Relaxed structures: I4/mcm Nb5Si3(110) on Im-3m W(110)

2 cells of Nb5Si3(110) on 11 of W(110), with [001] along [1-13]; the film is strained by +4.5% and +3.7% in the plane and −2.1% along its normal. The learned potential PET-MAD placed the film on the substrate, for up to three pairs of terminations. DFT then relaxed up to 6 Å on each side of the interface, with the rest of the substrate held and the rest of the film rigid, and the same atoms of each slab alone.

The interface (40 Nb, 24 Si and 66 W atoms), relaxed in r2SCAN+rVV10:
130
Lattice="0.9119 5.1584 0 -14.5901 2.5792 0 0 0 38.4" pbc="T T F"
W -7.294 1.292 6.607
W -4.559 1.292 6.607
W -1.823 1.292 6.607
W -13.677 3.871 6.607
W -10.942 3.871 6.607
W -8.206 3.871 6.607
W -5.47 3.871 6.607
W -2.735 3.871 6.607
W 0.001 3.872 6.607
W -11.854 6.451 6.607
W -9.118 6.451 6.607
W 0.001 0.001 8.758
W -11.853 2.58 8.758
W -9.118 2.58 8.758
W -6.382 2.58 8.758
W -3.646 2.58 8.758
W -0.911 2.58 8.758
W -12.765 5.16 8.758
W -10.029 5.16 8.758
W -7.294 5.16 8.758
W -4.558 5.16 8.758
W -1.822 5.16 8.758
W -7.295 1.29 10.986
W -4.559 1.29 10.986
W -1.824 1.29 10.986
W -13.678 3.869 10.986
W -10.943 3.869 10.986
W -8.207 3.869 10.986
W -5.471 3.869 10.986
W -2.736 3.869 10.986
W 0 3.869 10.986
W -11.854 6.448 10.986
W -9.119 6.448 10.986
W 0 0 13.226
W -11.861 2.57 13.224
W -9.123 2.577 13.216
W -6.385 2.581 13.222
W -3.645 2.585 13.217
W -0.908 2.585 13.226
W -12.769 5.152 13.226
W -10.037 5.152 13.223
W -7.298 5.157 13.22
W -4.56 5.161 13.216
W -1.818 5.165 13.223
W -7.284 1.302 15.444
W -4.565 1.321 15.443
W -8.204 3.846 15.444
W -2.735 3.893 15.449
W -1.81 1.302 15.455
W -10.962 3.845 15.453
W -13.683 3.859 15.498
W -5.481 3.873 15.45
W 0.015 3.868 15.469
W -11.879 6.43 15.463
W -9.124 6.428 15.452
W -3.684 2.594 17.637
W -10.069 5.075 17.604
W -7.276 5.143 17.647
W -1.812 5.213 17.613
W -11.894 2.463 17.666
W -9.073 2.555 17.66
W -0.897 2.65 17.675
W -4.566 5.235 17.653
W -6.369 2.615 17.822
W -12.782 5.13 17.791
W -13.679 7.715 17.782
Nb -3.137 4.25 19.727
Nb -8.698 5.852 19.739
Nb -1.84 1.457 19.779
Nb -10.936 3.569 19.781
Si -5.902 4.782 19.938
Si -13.676 3.82 20.022
Nb -0.071 3.944 20.284
Nb -11.796 6.264 20.294
Nb -4.921 1.936 20.432
Nb -7.917 2.971 20.46
Si -10.277 2.012 21.738
Si -9.763 4.57 21.735
Si -2.099 5.55 21.713
Si -2.516 2.953 21.754
Nb -7.348 5.461 22.445
Nb -0.566 1.344 22.478
Nb -12.21 3.639 22.481
Nb -4.503 4.649 22.466
Si -6.387 2.455 22.649
Si -13.233 6.354 22.656
Nb -3.872 1.918 23.67
Nb -8.9 3.025 23.665
Nb -1.204 4.133 23.68
Nb -10.667 5.997 23.675
Nb -6.619 1.175 25.009
Si -1.467 1.603 25.009
Nb -13.908 2.492 25.008
Si -11.311 3.349 25.009
Nb -6.157 3.782 25.008
Si -3.56 4.638 25.009
Nb -13.458 5.044 25.009
Si -8.306 5.472 25.009
Nb -3.812 2.018 26.422
Nb -8.967 2.937 26.422
Nb -1.216 4.227 26.422
Nb -10.651 5.887 26.422
Si -6.388 2.477 27.299
Si -13.227 6.346 27.299
Nb -0.632 1.463 27.509
Nb -12.146 3.493 27.51
Nb -4.395 4.783 27.51
Nb -7.471 5.331 27.509
Si -2.969 0.542 28.521
Si -10.264 1.833 28.52
Si -2.513 3.123 28.52
Si -9.808 4.41 28.521
Nb -4.906 2.213 29.378
Nb -7.869 2.738 29.377
Nb -0.118 4.028 29.377
Nb -11.745 6.081 29.378
Si -13.686 3.765 29.607
Si -5.935 5.054 29.607
Nb -1.656 1.64 30.629
Nb -11.128 3.314 30.626
Nb -3.377 4.604 30.626
Nb -8.495 5.508 30.629
Nb -6.617 1.208 31.794
Si -4.078 2.064 31.843
Si -8.707 2.887 31.841
Nb -6.167 3.744 31.794
Si -0.956 4.177 31.841
Nb -13.456 5.077 31.794
Si -10.917 5.933 31.843
Nb -13.006 7.612 31.794

The strained slab of I4/mcm Nb5Si3(110) alone (40 Nb and 24 Si atoms), relaxed in r2SCAN+rVV10:
64
Lattice="0.9119 5.1584 0 -14.5901 2.5792 0 0 0 25.6" pbc="T T F"
Nb -1.831 1.67 6.696
Nb -10.976 3.285 6.696
Nb -3.225 4.574 6.696
Nb -8.671 5.539 6.696
Si -13.699 3.767 7.207
Si -5.948 5.057 7.207
Nb -4.839 2.203 7.674
Nb -7.967 2.753 7.674
Nb -0.216 4.043 7.674
Nb -11.678 6.071 7.674
Si -2.984 0.543 8.673
Si -10.279 1.833 8.674
Si -2.528 3.123 8.674
Si -9.823 4.411 8.673
Nb -0.594 1.45 9.498
Nb -12.214 3.505 9.498
Nb -4.463 4.794 9.498
Nb -7.433 5.319 9.498
Si -6.403 2.478 9.754
Si -13.242 6.347 9.754
Nb -3.832 2.023 10.673
Nb -8.975 2.932 10.673
Nb -1.224 4.221 10.673
Nb -10.672 5.892 10.673
Nb -6.634 1.175 12.059
Si -1.482 1.603 12.059
Nb -13.923 2.492 12.059
Si -11.326 3.349 12.06
Nb -6.172 3.782 12.059
Si -3.575 4.638 12.06
Nb -13.473 5.044 12.059
Si -8.321 5.472 12.059
Nb -3.827 2.018 13.473
Nb -8.983 2.937 13.473
Nb -1.232 4.227 13.473
Nb -10.666 5.887 13.473
Si -6.404 2.478 14.349
Si -13.243 6.346 14.349
Nb -0.648 1.463 14.559
Nb -12.161 3.493 14.56
Nb -4.41 4.783 14.56
Nb -7.487 5.331 14.559
Si -2.984 0.542 15.572
Si -10.279 1.833 15.571
Si -2.528 3.123 15.571
Si -9.823 4.41 15.572
Nb -4.921 2.213 16.429
Nb -7.884 2.738 16.427
Nb -0.133 4.028 16.427
Nb -11.76 6.081 16.429
Si -13.701 3.765 16.657
Si -5.95 5.054 16.657
Nb -1.671 1.64 17.68
Nb -11.143 3.314 17.677
Nb -3.392 4.604 17.677
Nb -8.511 5.508 17.68
Nb -6.632 1.208 18.845
Nb -6.183 3.744 18.844
Nb -13.471 5.077 18.845
Nb -13.022 7.612 18.844
Si -4.093 2.064 18.893
Si -8.722 2.887 18.892
Si -0.971 4.177 18.892
Si -10.932 5.933 18.893

The interface (40 Nb, 24 Si and 66 W atoms), relaxed in r2SCAN+rVV10:
130
Lattice="0.9119 5.1584 0 -14.5901 2.5792 0 0 0 38.4" pbc="T T F"
W -7.294 1.292 6.505
W -4.559 1.292 6.505
W -1.823 1.292 6.505
W -13.677 3.871 6.505
W -10.942 3.871 6.505
W -8.206 3.871 6.505
W -5.47 3.871 6.505
W -2.735 3.871 6.505
W 0.001 3.872 6.505
W -11.854 6.451 6.505
W -9.118 6.451 6.505
W 0.001 0.001 8.656
W -11.853 2.58 8.656
W -9.118 2.58 8.656
W -6.382 2.58 8.656
W -3.646 2.58 8.656
W -0.911 2.58 8.656
W -12.765 5.16 8.656
W -10.029 5.16 8.656
W -7.294 5.16 8.656
W -4.558 5.16 8.656
W -1.822 5.16 8.656
W -7.295 1.29 10.884
W -4.559 1.29 10.884
W -1.824 1.29 10.884
W -13.678 3.869 10.884
W -10.943 3.869 10.884
W -8.207 3.869 10.884
W -5.471 3.869 10.884
W -2.736 3.869 10.884
W 0 3.869 10.884
W -11.854 6.448 10.884
W -9.119 6.448 10.884
W 0 0.001 13.124
W -11.863 2.587 13.121
W -9.11 2.588 13.116
W -6.389 2.575 13.131
W -3.651 2.569 13.11
W -0.904 2.573 13.122
W -4.57 5.147 13.115
W -12.773 5.166 13.123
W -10.028 5.167 13.113
W -7.291 5.159 13.131
W -1.815 5.151 13.116
W -4.572 1.264 15.31
W -1.785 1.263 15.349
W -2.726 3.838 15.301
W -10.95 3.899 15.307
W -9.106 6.468 15.316
W -5.505 3.849 15.371
W -13.692 3.89 15.393
W -8.18 3.879 15.378
W 0.016 3.854 15.389
W -6.385 6.442 15.405
W -11.892 6.482 15.35
W -3.653 2.494 17.406
W -10.025 5.265 17.411
W -9.132 2.623 17.504
W -11.851 2.68 17.51
W -4.545 5.106 17.489
W -1.835 5.069 17.483
W -0.003 0.01 17.749
W -0.962 2.537 17.7
W -12.723 5.22 17.67
W -6.338 2.528 17.785
W -7.335 5.157 17.819
Nb -3.837 1.005 19.748
Si -13.051 3.608 19.676
Si -0.638 4.232 19.677
Nb -9.719 6.864 19.741
Si -8.115 2.894 19.769
Nb -3.224 3.575 19.783
Nb -10.464 4.311 19.794
Si -5.471 5.267 19.784
Nb -0.818 1.633 20.894
Nb -12.851 6.239 20.857
Nb -5.939 2.543 21.131
Nb -7.679 5.425 21.127
Si -3.324 2.159 22.025
Si -10.318 5.768 22.019
Nb -12.182 3.495 22.144
Nb -9.16 3.022 22.216
Nb -1.45 4.407 22.152
Nb -4.462 4.911 22.214
Si -14.566 2.658 23.036
Si -14.112 5.24 23.04
Si -7.266 1.392 23.151
Si -6.812 3.972 23.161
Nb -1.829 1.773 24.105
Nb -4.911 2.309 24.128
Nb -8.719 5.617 24.127
Nb -11.804 6.129 24.102
Si -10.703 3.305 24.311
Si -2.929 4.609 24.314
Nb -8.113 2.855 25.184
Nb -13.269 3.773 25.184
Nb -0.362 4.145 25.184
Nb -5.518 5.063 25.184
Nb -3.62 0.749 26.596
Si -1.023 1.606 26.597
Nb -10.921 2.011 26.596
Si -5.769 2.439 26.596
Nb -3.17 3.301 26.596
Nb -10.459 4.618 26.596
Si -7.862 5.474 26.597
Si -12.608 6.308 26.596
Nb -8.146 2.86 27.963
Nb -13.233 3.762 27.964
Nb -0.395 4.15 27.963
Nb -5.482 5.051 27.964
Si -10.69 3.313 28.856
Si -2.939 4.603 28.856
Nb -1.905 1.759 29.14
Nb -4.886 2.288 29.143
Nb -8.744 5.628 29.14
Nb -11.725 6.157 29.143
Si -14.566 2.669 29.948
Si -6.815 3.958 29.948
Si -7.27 1.377 29.953
Si -14.109 5.246 29.953
Nb -9.104 3.03 30.961
Nb -12.274 3.592 30.959
Nb -1.353 4.32 30.961
Nb -4.523 4.882 30.959
Si -3.395 2.026 31.431
Si -10.234 5.895 31.431
Nb -0.649 1.528 31.947
Nb -6.148 2.512 31.945
Nb -7.489 5.397 31.947
Nb -12.987 6.381 31.945

The strained slab of I4/mcm Nb5Si3(110) alone (40 Nb and 24 Si atoms), relaxed in r2SCAN+rVV10:
64
Lattice="0.9119 5.1584 0 -14.5901 2.5792 0 0 0 25.6" pbc="T T F"
Nb -3.619 0.743 6.74
Nb -10.918 2.012 6.74
Si -8.401 2.907 6.708
Nb -3.167 3.302 6.74
Si -12.975 3.716 6.708
Si -0.65 4.197 6.708
Nb -10.458 4.612 6.74
Si -5.224 5.006 6.708
Nb -0.83 1.568 7.879
Nb -5.956 2.476 7.879
Nb -7.669 5.437 7.879
Nb -12.795 6.345 7.879
Si -3.392 2.024 8.971
Si -10.232 5.893 8.971
Nb -9.25 3.057 9.171
Nb -12.124 3.565 9.171
Nb -1.499 4.346 9.171
Nb -4.373 4.855 9.171
Si -7.268 1.377 9.997
Si -14.563 2.667 9.999
Si -6.812 3.956 9.999
Si -14.107 5.246 9.997
Nb -1.828 1.745 11.04
Nb -4.956 2.299 11.04
Nb -8.667 5.614 11.04
Nb -11.796 6.168 11.04
Si -10.688 3.312 11.287
Si -2.937 4.602 11.287
Nb -8.11 2.853 12.12
Nb -13.266 3.771 12.12
Nb -0.359 4.142 12.12
Nb -5.515 5.061 12.12
Nb -3.617 0.747 13.532
Si -1.02 1.603 13.533
Nb -10.918 2.009 13.532
Si -5.766 2.437 13.532
Nb -3.167 3.298 13.532
Nb -10.456 4.616 13.532
Si -7.859 5.472 13.533
Si -12.605 6.305 13.532
Nb -8.143 2.858 14.899
Nb -13.23 3.759 14.899
Nb -0.392 4.148 14.899
Nb -5.479 5.049 14.899
Si -10.687 3.311 15.792
Si -2.936 4.601 15.792
Nb -1.902 1.756 16.076
Nb -4.883 2.285 16.078
Nb -8.741 5.625 16.076
Nb -11.722 6.154 16.078
Si -7.267 1.374 16.889
Si -14.563 2.666 16.884
Si -6.812 3.956 16.884
Si -14.106 5.243 16.889
Nb -9.101 3.028 17.896
Nb -12.271 3.59 17.894
Nb -1.35 4.318 17.896
Nb -4.52 4.879 17.894
Si -3.392 2.024 18.366
Si -10.231 5.893 18.366
Nb -0.646 1.526 18.883
Nb -6.145 2.51 18.881
Nb -7.486 5.395 18.883
Nb -12.984 6.379 18.881

The interface (40 Nb, 24 Si and 66 W atoms), relaxed in r2SCAN+rVV10:
130
Lattice="0.9119 5.1584 0 -14.5901 2.5792 0 0 0 38.4" pbc="T T F"
W -7.294 1.292 6.519
W -4.559 1.292 6.519
W -1.823 1.292 6.519
W -13.677 3.871 6.519
W -10.942 3.871 6.519
W -8.206 3.871 6.519
W -5.47 3.871 6.519
W -2.735 3.871 6.519
W 0.001 3.872 6.519
W -11.854 6.451 6.519
W -9.118 6.451 6.519
W 0.001 0.001 8.67
W -11.853 2.58 8.67
W -9.118 2.58 8.67
W -6.382 2.58 8.67
W -3.646 2.58 8.67
W -0.911 2.58 8.67
W -12.765 5.16 8.67
W -10.029 5.16 8.67
W -7.294 5.16 8.67
W -4.558 5.16 8.67
W -1.822 5.16 8.67
W -7.295 1.29 10.898
W -4.559 1.29 10.898
W -1.824 1.29 10.898
W -13.678 3.869 10.898
W -10.943 3.869 10.898
W -8.207 3.869 10.898
W -5.471 3.869 10.898
W -2.736 3.869 10.898
W 0 3.869 10.898
W -11.854 6.448 10.898
W -9.119 6.448 10.898
W -14.575 2.588 13.148
W -11.869 2.57 13.148
W -9.117 2.563 13.124
W -6.379 2.576 13.131
W -3.652 2.588 13.131
W -0.895 2.597 13.131
W -10.047 5.14 13.131
W -7.29 5.149 13.131
W -4.564 5.161 13.131
W -1.825 5.174 13.124
W -12.766 5.158 13.159
W -1.801 1.354 15.315
W -8.185 3.829 15.338
W -2.757 3.909 15.338
W -9.14 6.384 15.315
W -4.574 1.334 15.365
W -10.969 3.807 15.366
W -13.672 3.869 15.447
W -5.471 3.869 15.39
W 0.028 3.93 15.366
W -11.86 6.448 15.447
W -6.367 6.403 15.364
W -9.068 2.41 17.391
W -1.874 5.327 17.391
W -0.873 2.703 17.485
W -10.068 5.035 17.485
W -12.765 5.158 17.647
W -4.614 5.18 17.65
W -6.328 2.557 17.65
W -3.645 2.691 17.675
W -7.296 5.046 17.675
W 0.002 0.043 17.841
W -11.855 2.536 17.84
Si -1.968 1.614 19.371
Si -8.97 6.123 19.371
Si -9.369 3.518 19.462
Si -1.567 4.222 19.462
Nb -4.416 0.948 20.042
Nb -7.434 1.63 20.042
Si -5.468 3.869 19.959
Si -13.219 2.58 20.2
Nb 0.364 2.685 20.17
Nb -11.302 5.052 20.17
Nb -2.933 3.239 21.308
Nb -8.003 4.499 21.307
Nb -1.173 0.305 21.351
Nb -10.675 2.276 21.352
Nb -5.687 2.584 22.531
Nb -5.25 5.154 22.531
Si -3.581 0.774 22.627
Si -8.267 1.807 22.627
Nb -12.979 3.872 22.609
Nb -12.548 6.445 22.609
Si -0.55 2.931 22.659
Si -10.386 4.809 22.659
Nb -10.645 2.139 24.05
Nb -2.908 3.411 24.029
Nb -8.028 4.328 24.03
Nb -1.203 0.443 24.05
Si -13.219 2.579 24.91
Si -5.468 3.869 24.91
Nb -4.407 1.02 25.125
Nb -7.442 1.559 25.126
Nb 0.309 2.848 25.126
Nb -11.246 4.888 25.125
Si -2.048 1.938 26.095
Si -9.343 3.227 26.093
Si -1.592 4.516 26.093
Si -8.887 5.807 26.095
Nb -0.148 0.268 27.063
Nb -11.702 2.308 27.065
Nb -3.951 3.598 27.065
Nb -6.987 4.137 27.063
Si -5.925 1.284 27.267
Si -12.764 5.152 27.267
Nb -3.348 0.833 28.176
Nb -8.502 1.747 28.176
Nb -0.751 3.036 28.176
Nb -10.187 4.702 28.176
Nb -5.696 2.587 29.546
Nb -12.535 6.455 29.546
Si -1.002 0.418 29.578
Si -10.849 2.153 29.58
Si -3.098 3.443 29.58
Nb -12.994 3.857 29.552
Si -7.841 4.286 29.578
Nb -5.243 5.146 29.552
Nb -3.435 0.85 30.864
Nb -8.406 1.732 30.861
Nb -0.655 3.022 30.861
Nb -10.274 4.719 30.864
Si -5.919 1.293 31.919
Nb -11.948 2.352 31.892
Nb -14.503 2.802 31.893
Nb -4.197 3.642 31.892
Nb -6.752 4.091 31.893
Si -12.758 5.162 31.919

The strained slab of I4/mcm Nb5Si3(110) alone (40 Nb and 24 Si atoms), relaxed in r2SCAN+rVV10:
64
Lattice="0.9119 5.1584 0 -14.5901 2.5792 0 0 0 25.92" pbc="T T F"
Si -2.043 1.937 6.616
Si -9.338 3.228 6.615
Si -1.587 4.518 6.614
Si -8.883 5.806 6.615
Nb -4.369 1.017 7.576
Nb -7.47 1.565 7.575
Nb 0.282 2.857 7.575
Nb -11.208 4.888 7.576
Si -13.214 2.582 7.654
Si -5.462 3.878 7.653
Nb -1.177 0.455 8.615
Nb -10.661 2.131 8.614
Nb -2.91 3.422 8.614
Nb -8.016 4.324 8.614
Si -3.533 0.872 10.01
Si -8.304 1.716 10.01
Nb -5.694 2.564 9.994
Si -0.554 3.005 10.01
Nb -12.983 3.891 9.995
Si -10.373 4.74 10.01
Nb -5.232 5.182 9.996
Nb -12.534 6.432 9.995
Nb -1.188 0.458 11.424
Nb -10.649 2.129 11.424
Nb -2.898 3.419 11.424
Nb -8.027 4.327 11.424
Si -13.214 2.582 12.291
Si -5.463 3.872 12.291
Nb -4.402 1.022 12.506
Nb -7.437 1.562 12.507
Nb 0.314 2.851 12.507
Nb -11.241 4.891 12.506
Si -2.043 1.941 13.476
Si -9.338 3.229 13.474
Si -1.587 4.519 13.474
Si -8.882 5.81 13.476
Nb -0.143 0.271 14.444
Nb -11.697 2.311 14.446
Nb -3.946 3.601 14.446
Nb -6.982 4.14 14.444
Si -5.92 1.287 14.648
Si -12.759 5.155 14.648
Nb -3.343 0.836 15.557
Nb -8.497 1.75 15.557
Nb -0.746 3.039 15.557
Nb -10.182 4.705 15.557
Nb -5.691 2.59 16.927
Nb -12.989 3.86 16.933
Nb -5.238 5.149 16.933
Nb -12.53 6.458 16.927
Si -0.997 0.42 16.959
Si -10.845 2.156 16.961
Si -3.093 3.446 16.961
Si -7.837 4.289 16.959
Nb -3.43 0.853 18.245
Nb -8.401 1.735 18.241
Nb -0.65 3.025 18.241
Nb -10.269 4.722 18.245
Si -5.914 1.296 19.299
Nb -11.943 2.355 19.272
Nb -14.498 2.805 19.274
Nb -4.192 3.644 19.272
Nb -6.747 4.094 19.274
Si -12.753 5.165 19.299
